Relaxed structures from a DFT study of the etch step (*NH)(*O)2SiF + HF(g) + NH3(g) → (*O)2SiF2···*NH2 + NH3(g) (HF adding across the Si-N back bond, with NH3 as the proton's relay; NH in place of one of the site's O neighbours) on α-cristobalite SiO2(101) with 4.9 single silanols per nm²

They can include metastable forms and reference structures, such as a clean host or a free molecule. Learned potentials proposed many of the starting structures, and made any amorphous part.

A slab (F2H17NO62Si32), relaxed in r2SCAN+rVV10 with the first 40 atoms held:
114
Lattice="12.8567 0 0 -2.0524 12.6918 0 0 0 25" pbc="T T F"
H 7.08 2.814 6
H 3.353 5.987 6
H -0.375 9.16 6
H 8.755 12.333 6
H 1.73 0.184 6.474
H 10.859 3.357 6.474
H 7.132 6.53 6.474
H 3.405 9.703 6.474
O 5.86 1.102 7.332
O 2.133 4.275 7.332
O 11.262 7.448 7.332
O 7.535 10.621 7.332
Si 6.589 2.542 7.355
Si 2.862 5.715 7.355
Si -0.866 8.888 7.355
Si 8.264 12.061 7.355
Si 2.254 0.295 7.843
O 9.267 0.518 7.774
Si 11.383 3.467 7.843
O 5.539 3.691 7.774
Si 7.656 6.64 7.843
O 1.812 6.864 7.774
Si 3.929 9.813 7.843
O 10.941 10.037 7.774
O 0 2.816 7.898
O 9.129 5.989 7.898
O 5.402 9.162 7.898
O 1.675 12.335 7.898
Si 5.232 0.017 8.345
O 2.383 1.84 8.29
Si 1.505 3.19 8.345
O 11.512 5.013 8.29
Si 10.634 6.363 8.345
O 7.785 8.186 8.29
Si 6.907 9.536 8.345
O 4.058 11.358 8.29
O 7.806 2.577 8.414
O 4.078 5.75 8.414
O 0.351 8.923 8.414
O 9.481 12.096 8.414
Si 9.107 1.723 8.836
Si 5.379 4.892 8.849
O 10.408 2.676 8.863
O 6.678 5.849 8.86
Si 1.647 8.061 8.856
O 2.951 9.018 8.863
Si 10.774 11.237 8.854
O -0.774 12.188 8.864
O 5.264 0.634 9.841
O 1.525 3.83 9.822
O 10.699 7.036 9.804
O 6.925 10.147 9.843
O 8.928 1.152 10.341
O 5.217 4.291 10.34
O 1.447 7.461 10.342
O 10.511 10.698 10.352
O 0.044 2.19 11.248
O 9.07 5.523 11.174
Si 9.986 6.857 11.228
Si 4.587 0.432 11.294
Si 0.844 3.601 11.258
Si 6.318 10.027 11.336
O 1.745 11.715 11.294
O 5.406 8.688 11.411
O 9.042 8.112 11.543
O 3.582 1.671 11.574
O -0.19 4.797 11.571
O 5.556 11.407 11.672
Si 9.428 1.534 11.817
Si 5.665 4.579 11.87
Si 1.904 7.681 11.884
Si 11.037 10.907 11.87
O 9.611 3.126 12.012
O -0.353 10.283 11.991
O 5.78 6.16 12.144
O 3.387 7.098 12.122
O 10.818 0.839 12.231
O 7.145 3.966 12.177
Si 8.692 4.428 12.298
O 1.949 9.238 12.253
O -1.711 12.473 12.255
Si 12.399 1.166 12.404
O 2.006 3.633 12.384
O 11.117 6.777 12.38
Si 4.917 7.512 12.424
Si 1.171 10.638 12.371
O 5.713 0.488 12.465
O 7.477 9.968 12.46
Si 3.345 2.786 12.726
Si -0.421 5.907 12.728
O 4.608 3.799 12.822
O 0.865 6.872 12.833
Si 8.802 9.122 12.785
N 8.176 1.028 12.948
O 10.046 10.147 12.894
Si 4.802 12.091 12.94
H 7.498 1.791 12.996
F 3.776 10.845 13.239
O 8.988 5.01 13.788
H 8.587 0.969 13.878
O -0.202 1.849 13.861
O 1.196 11.277 13.871
O 5.07 7.958 13.968
O 3.01 2.056 14.145
H 9.917 4.998 14.071
O -0.814 5.17 14.13
H 0.707 1.807 14.19
O 8.516 8.318 14.164
H 3.351 1.166 14.279
H -0.401 4.321 14.323
H 8.846 7.419 14.262
H 5.945 8.196 14.292
H 2.035 11.112 14.316
F 5.3 12.052 14.472

A slab (F2H17NO62Si32), relaxed in r2SCAN+rVV10 with the first 40 atoms held:
114
Lattice="12.8567 0 0 -2.0524 12.6918 0 0 0 25" pbc="T T F"
H 7.08 2.814 6
H 3.353 5.987 6
H -0.375 9.16 6
H 8.755 12.333 6
H 1.73 0.184 6.474
H 10.859 3.357 6.474
H 7.132 6.53 6.474
H 3.405 9.703 6.474
O 5.86 1.102 7.332
O 2.133 4.275 7.332
O 11.262 7.448 7.332
O 7.535 10.621 7.332
Si 6.589 2.542 7.355
Si 2.862 5.715 7.355
Si -0.866 8.888 7.355
Si 8.264 12.061 7.355
Si 2.254 0.295 7.843
O 9.267 0.518 7.774
Si 11.383 3.467 7.843
O 5.539 3.691 7.774
Si 7.656 6.64 7.843
O 1.812 6.864 7.774
Si 3.929 9.813 7.843
O 10.941 10.037 7.774
O 0 2.816 7.898
O 9.129 5.989 7.898
O 5.402 9.162 7.898
O 1.675 12.335 7.898
Si 5.232 0.017 8.345
O 2.383 1.84 8.29
Si 1.505 3.19 8.345
O 11.512 5.013 8.29
Si 10.634 6.363 8.345
O 7.785 8.186 8.29
Si 6.907 9.536 8.345
O 4.058 11.358 8.29
O 7.806 2.577 8.414
O 4.078 5.75 8.414
O 0.351 8.923 8.414
O 9.481 12.096 8.414
Si 9.106 1.725 8.837
Si 5.374 4.892 8.845
O 10.409 2.675 8.864
O 6.68 5.842 8.864
Si 1.649 8.062 8.855
O 2.951 9.02 8.862
Si 10.775 11.238 8.854
O -0.774 12.187 8.864
O 5.283 0.637 9.838
O 1.524 3.829 9.822
O 10.715 7.001 9.821
O 6.938 10.137 9.848
O 5.16 4.281 10.324
O 1.46 7.459 10.338
O 8.916 1.179 10.35
O 10.511 10.708 10.355
O 0.052 2.168 11.23
O 9.094 5.494 11.208
Si 4.608 0.405 11.286
Si 0.851 3.581 11.261
Si 10.036 6.814 11.263
Si 6.347 9.986 11.344
O 1.776 11.684 11.256
O 5.453 8.634 11.405
O 3.588 1.627 11.575
O -0.183 4.767 11.6
O 9.102 8.081 11.57
O 5.574 11.355 11.696
Si 9.422 1.523 11.832
Si 5.634 4.528 11.847
Si 1.923 7.675 11.878
Si 11.052 10.909 11.869
O -0.337 10.283 11.967
O 9.586 3.108 12.117
O 7.112 3.871 12.072
O 3.407 7.087 12.108
O 10.818 0.821 12.204
O 5.787 6.1 12.158
Si 8.629 4.404 12.288
O 1.969 9.232 12.252
Si 1.189 10.63 12.347
O -1.7 12.472 12.272
Si 12.395 1.159 12.392
O 2.017 3.586 12.38
O 11.148 6.707 12.426
Si 4.941 7.469 12.42
O 5.728 0.446 12.461
O 7.505 9.919 12.468
Si 3.344 2.733 12.733
O 4.608 3.749 12.828
Si -0.364 5.867 12.783
O 0.885 6.883 12.824
Si 8.846 9.1 12.799
O 10.072 10.147 12.899
N 8.183 0.974 12.957
H 7.493 1.726 13.014
Si 4.809 12.047 12.951
F 3.784 10.805 13.255
O -0.256 1.867 13.846
O 8.806 5.102 13.751
O 1.208 11.304 13.835
H 8.601 0.907 13.884
O 5.103 7.919 13.963
O 3.029 1.99 14.147
H 3.262 1.056 14.214
H 0.647 1.888 14.19
H -0.632 4.198 14.239
O -0.511 5.153 14.223
O 8.581 8.305 14.187
H 9.017 7.454 14.301
H 5.977 8.178 14.273
H 2.037 11.129 14.294
H 8.38 4.708 14.515
F 5.289 12.026 14.492

A slab (F2H17NO62Si32), relaxed in r2SCAN+rVV10 with the first 40 atoms held:
114
Lattice="12.8567 0 0 -2.0524 12.6918 0 0 0 25" pbc="T T F"
H 7.08 2.814 6
H 3.353 5.987 6
H -0.375 9.16 6
H 8.755 12.333 6
H 1.73 0.184 6.474
H 10.859 3.357 6.474
H 7.132 6.53 6.474
H 3.405 9.703 6.474
O 5.86 1.102 7.332
O 2.133 4.275 7.332
O 11.262 7.448 7.332
O 7.535 10.621 7.332
Si 6.589 2.542 7.355
Si 2.862 5.715 7.355
Si -0.866 8.888 7.355
Si 8.264 12.061 7.355
Si 2.254 0.294 7.843
O 9.266 0.518 7.774
Si 11.383 3.467 7.843
O 5.539 3.691 7.774
Si 7.656 6.64 7.843
O 1.812 6.864 7.774
Si 3.929 9.813 7.843
O 10.942 10.037 7.774
O 0 2.816 7.898
O 9.129 5.989 7.898
O 5.402 9.162 7.898
O 1.675 12.335 7.898
Si 5.232 0.017 8.345
O 2.383 1.84 8.29
Si 1.505 3.19 8.345
O 11.512 5.013 8.29
Si 10.634 6.363 8.345
O 7.785 8.186 8.29
Si 6.907 9.536 8.345
O 4.058 11.358 8.29
O 7.806 2.577 8.414
O 4.078 5.75 8.414
O 0.351 8.923 8.414
O 9.48 12.096 8.414
Si 9.108 1.722 8.835
O 10.408 2.674 8.863
Si 5.378 4.895 8.852
O 6.679 5.849 8.862
Si 1.645 8.062 8.852
O 2.952 9.015 8.865
Si 10.776 11.238 8.852
O -0.774 12.189 8.864
O 1.533 3.831 9.821
O 10.68 7.025 9.811
O 6.95 10.144 9.843
O 5.28 0.617 9.851
O 8.931 1.128 10.33
O 1.404 7.469 10.332
O 10.53 10.693 10.349
O 5.201 4.324 10.353
O 0.046 2.179 11.228
O 9.088 5.523 11.236
Si 4.612 0.38 11.303
Si 0.856 3.584 11.257
Si 10.007 6.855 11.26
Si 6.343 9.99 11.329
O 1.779 11.657 11.273
O 5.412 8.658 11.356
O 3.608 1.613 11.603
O -0.171 4.777 11.589
O 9.075 8.116 11.591
O 5.58 11.37 11.678
Si 9.444 1.512 11.801
Si 5.666 4.563 11.887
Si 1.908 7.651 11.859
Si 11.063 10.909 11.862
O 9.614 3.102 11.989
O 3.398 7.053 11.999
O -0.335 10.261 11.994
O 7.144 3.93 12.141
O 10.832 0.812 12.213
O 5.78 6.136 12.241
O -1.667 12.478 12.229
Si 8.69 4.395 12.317
O 1.983 9.201 12.274
Si 12.413 1.153 12.386
O 2.025 3.588 12.375
O 11.165 6.772 12.38
Si 4.905 7.496 12.377
Si 1.193 10.601 12.363
O 5.719 0.395 12.496
O 7.471 9.905 12.477
Si 3.357 2.745 12.736
Si -0.394 5.888 12.748
O 4.62 3.758 12.828
O 0.906 6.84 12.838
Si 8.842 9.137 12.83
N 8.179 1.007 12.929
H 7.492 1.766 12.933
O 10.059 10.193 12.893
Si 4.864 12.06 12.96
F 3.892 10.753 13.322
O -0.197 1.834 13.845
O 8.901 4.883 13.842
H 8.577 1.002 13.867
O 5.084 8.005 13.907
O 1.247 11.26 13.853
H 9.797 5.1 14.136
H 4.736 8.885 14.093
H 0.711 1.793 14.178
O 3.012 2.032 14.161
O -0.772 5.167 14.156
H 3.362 1.149 14.313
H -0.409 4.292 14.33
O 8.766 8.405 14.264
H 2.096 11.114 14.284
H 7.965 7.919 14.48
F 5.375 12.039 14.491

A slab (F2H17NO62Si32), relaxed in r2SCAN+rVV10 with the first 40 atoms held:
114
Lattice="12.8567 0 0 -2.0524 12.6918 0 0 0 25" pbc="T T F"
H 7.08 2.814 6
H 3.353 5.987 6
H -0.375 9.16 6
H 8.755 12.333 6
H 1.73 0.184 6.474
H 10.859 3.357 6.474
H 7.132 6.53 6.474
H 3.405 9.703 6.474
O 5.86 1.102 7.332
O 2.133 4.275 7.332
O 11.262 7.448 7.332
O 7.535 10.621 7.332
Si 6.589 2.542 7.355
Si 2.862 5.715 7.355
Si -0.866 8.888 7.355
Si 8.264 12.061 7.355
Si 2.254 0.295 7.843
O 9.267 0.518 7.774
Si 11.383 3.467 7.843
O 5.539 3.691 7.774
Si 7.656 6.64 7.843
O 1.812 6.864 7.774
Si 3.929 9.813 7.843
O 10.941 10.037 7.774
O 0 2.816 7.898
O 9.129 5.989 7.898
O 5.402 9.162 7.898
O 1.675 12.335 7.898
Si 5.232 0.017 8.345
O 2.383 1.84 8.29
Si 1.505 3.19 8.345
O 11.512 5.013 8.29
Si 10.634 6.363 8.345
O 7.785 8.186 8.29
Si 6.907 9.536 8.345
O 4.058 11.358 8.29
O 7.806 2.577 8.414
O 4.078 5.75 8.414
O 0.351 8.923 8.414
O 9.481 12.096 8.414
Si 9.107 1.722 8.834
O 10.408 2.674 8.863
Si 5.378 4.894 8.852
O 6.68 5.848 8.862
Si 1.644 8.062 8.852
O 2.952 9.014 8.865
Si 10.776 11.238 8.852
O -0.773 12.189 8.863
O 1.536 3.831 9.82
O 10.683 7.021 9.813
O 6.951 10.139 9.845
O 5.282 0.618 9.85
O 8.928 1.131 10.331
O 1.399 7.473 10.334
O 5.2 4.323 10.353
O 10.528 10.697 10.35
O 0.052 2.167 11.217
O 9.088 5.515 11.231
Si 4.617 0.371 11.302
Si 0.859 3.574 11.254
Si 10.009 6.846 11.261
Si 6.348 9.981 11.333
O 1.797 11.641 11.267
O 5.418 8.648 11.359
O 3.603 1.595 11.604
O -0.173 4.762 11.588
O 9.08 8.107 11.593
O 5.584 11.359 11.684
Si 9.443 1.509 11.802
Si 5.663 4.555 11.889
Si 1.905 7.643 11.862
Si 11.066 10.908 11.862
O 9.614 3.097 12
O 3.395 7.047 11.991
O -0.33 10.262 11.985
O 7.143 3.924 12.138
O 10.834 0.809 12.205
O 5.775 6.126 12.25
O -1.666 12.475 12.242
Si 8.686 4.392 12.316
O 1.977 9.19 12.293
Si 12.414 1.152 12.381
O 2.026 3.575 12.374
O 11.165 6.756 12.383
Si 4.901 7.488 12.379
Si 1.196 10.597 12.361
O 5.727 0.393 12.492
O 7.476 9.895 12.48
Si 3.356 2.729 12.737
Si -0.394 5.87 12.749
O 4.62 3.742 12.827
O 0.906 6.824 12.837
Si 8.849 9.128 12.831
N 8.186 0.996 12.935
O 10.065 10.186 12.893
H 7.5 1.754 12.957
Si 4.865 12.053 12.962
F 3.886 10.751 13.32
O -0.203 1.85 13.835
O 8.892 4.891 13.839
O 1.242 11.274 13.845
H 8.594 0.978 13.869
O 5.068 7.999 13.909
H 9.787 5.106 14.135
H 4.722 8.88 14.093
H 0.701 1.806 14.176
O 3.014 2.013 14.16
O -0.763 5.142 14.155
H 3.322 1.108 14.284
H -0.438 4.246 14.296
O 8.782 8.399 14.267
H 2.084 11.122 14.289
H 8 7.881 14.477
F 5.375 12.028 14.493
